Relaxed structures: Al0.125Ga0.875Sb/In0.125Al0.875Sb on GaSb(110)

Each layer is strained to the substrate's lattice, and an alloy is one quasirandom cell.

Bulk In0.125Al0.875Sb, strained in its (110) plane (14 Al, 2 In and 16 Sb atoms), relaxed in r2SCAN+rVV10:
32
Lattice="8.6394 0 0 0 12.218 0 0 0 8.876" pbc="T T T"
In 8.629 0.002 1.127
Sb 6.48 4.567 1.11
Al 4.337 6.139 1.122
Al 8.622 6.141 1.121
Sb 2.24 10.604 1.109
Sb 6.399 10.585 1.115
Al 4.331 12.211 1.125
Sb 2.159 4.642 1.195
Sb 4.322 1.511 3.329
Al 2.178 3.083 3.341
Al 6.463 3.088 3.34
Sb 4.331 7.624 3.337
Sb 8.629 7.643 3.328
Al 2.172 9.158 3.342
Al 6.469 9.16 3.341
Sb 0 1.589 3.416
Sb 6.468 4.588 5.547
Sb 2.168 4.664 5.461
Al 4.336 6.146 5.536
Al 8.621 6.145 5.535
Sb 2.161 10.675 5.547
Sb 6.478 10.656 5.538
Al 4.331 12.21 5.534
Al 8.628 12.204 5.531
Sb 8.558 1.516 7.679
Sb 4.402 1.438 7.768
In 2.18 3.096 7.755
Al 6.46 3.089 7.754
Sb 0.001 7.622 7.767
Sb 4.319 7.603 7.759
Al 2.171 9.156 7.752
Al 6.468 9.152 7.751

A superlattice of the two layers (32 Al, 28 Ga, 4 In and 64 Sb atoms), relaxed in r2SCAN:
128
Lattice="8.6394 0 0 0 12.218 0 0 0 35.0768" pbc="T T T"
Sb 6.479 4.588 1.065
Ga 4.334 6.141 1.088
Ga 8.624 6.142 1.084
Sb 2.165 10.684 1.064
Sb 6.475 10.66 1.085
Ga 4.331 12.199 1.084
Al 8.628 12.206 1.091
Sb 2.159 4.657 1.165
Sb 0.001 1.547 3.246
Sb 4.32 1.536 3.234
Ga 6.477 3.072 3.242
Ga 2.163 9.175 3.244
Ga 2.163 3.072 3.271
Sb 4.327 7.655 3.255
Sb 8.632 7.657 3.252
Ga 6.477 9.175 3.264
Ga 4.322 0.014 5.409
Ga 8.638 0.016 5.405
Sb 2.163 4.601 5.424
Sb 6.477 4.594 5.408
Ga 4.322 6.125 5.412
Ga 8.638 6.125 5.413
Sb 2.16 10.703 5.409
Sb 6.48 10.706 5.417
Sb 4.326 1.529 7.583
Sb 8.631 1.541 7.565
Al 2.161 3.07 7.589
Ga 6.475 3.071 7.575
Sb -0.001 7.647 7.582
Sb 4.321 7.643 7.578
Ga 2.164 9.173 7.576
Ga 6.476 9.175 7.58
Al 8.636 0.01 9.734
Sb 6.479 4.593 9.747
Sb 2.166 10.694 9.746
Ga 4.323 0.006 9.753
Sb 2.16 4.602 9.761
Ga 4.322 6.128 9.752
Ga 8.637 6.127 9.756
Sb 6.473 10.69 9.751
Sb 0 1.542 11.903
Sb 4.319 1.534 11.92
Ga 2.162 3.07 11.916
Ga 6.477 3.067 11.915
Sb 4.322 7.657 11.91
Sb 8.637 7.655 11.919
Ga 2.162 9.179 11.921
Ga 6.477 9.178 11.921
Ga 4.322 0.009 14.089
Ga 8.636 0.01 14.057
Sb 2.166 4.611 14.061
Sb 6.472 4.603 14.073
Ga 4.321 6.126 14.057
Ga 8.637 6.128 14.079
Sb 2.16 10.7 14.094
Sb 6.479 10.697 14.089
Sb 8.632 1.599 16.157
Al 2.175 3.087 16.231
Ga 6.461 3.084 16.238
Sb 4.32 7.609 16.239
Ga 2.173 9.147 16.244
Ga 6.467 9.147 16.237
Sb 4.324 1.527 16.262
Sb 0 7.635 16.261
In 8.638 0.013 18.449
Sb 2.159 4.566 18.437
Al 4.322 6.105 18.447
Sb 6.398 10.605 18.441
Al 4.322 0.006 18.454
Sb 6.481 4.558 18.452
Al 8.637 6.11 18.453
Sb 2.242 10.602 18.453
Al 2.178 3.074 20.643
Sb 4.322 1.503 20.67
Al 6.463 3.076 20.677
Sb 4.328 7.604 20.657
Sb 8.633 7.626 20.651
Al 2.173 9.143 20.675
Al 6.469 9.147 20.654
Sb 0.001 1.579 20.754
Sb 2.169 4.656 22.766
Sb 6.468 4.58 22.879
Al 4.336 6.137 22.862
Al 8.621 6.135 22.861
Sb 6.478 10.638 22.858
Sb 2.162 10.662 22.877
Al 4.332 12.194 22.864
Al 8.628 12.189 22.863
Sb 8.557 1.502 25.01
Sb 4.403 1.427 25.092
In 2.18 3.087 25.066
Al 6.461 3.077 25.081
Sb 0.002 7.61 25.091
Sb 4.318 7.591 25.086
Al 2.171 9.144 25.079
Al 6.469 9.138 25.073
Sb 6.481 4.555 27.309
Al 4.337 6.124 27.322
Al 8.623 6.129 27.317
Sb 2.241 10.593 27.309
Sb 6.398 10.573 27.312
Al 4.332 12.199 27.322
In 8.629 12.212 27.341
Sb 2.159 4.628 27.388
Sb 4.323 1.504 29.522
Al 2.179 3.075 29.539
Al 6.463 3.079 29.54
Sb 4.331 7.604 29.541
Sb 8.63 7.629 29.522
Al 2.173 9.141 29.536
Al 6.469 9.143 29.534
Sb 0 1.582 29.636
Sb 2.165 4.646 31.667
Sb 6.471 4.571 31.75
Al 8.621 6.132 31.729
Sb 6.479 10.645 31.723
Sb 2.161 10.667 31.73
Al 4.332 12.197 31.719
Al 4.336 6.134 31.751
Al 8.628 12.195 31.752
Sb 4.402 1.43 33.947
Sb 0.001 7.62 33.95
Al 2.162 9.167 33.945
Sb 8.555 1.438 33.961
In 2.163 3.062 33.956
Al 6.476 3.06 33.951
Sb 4.319 7.623 33.96
Al 6.478 9.162 33.951
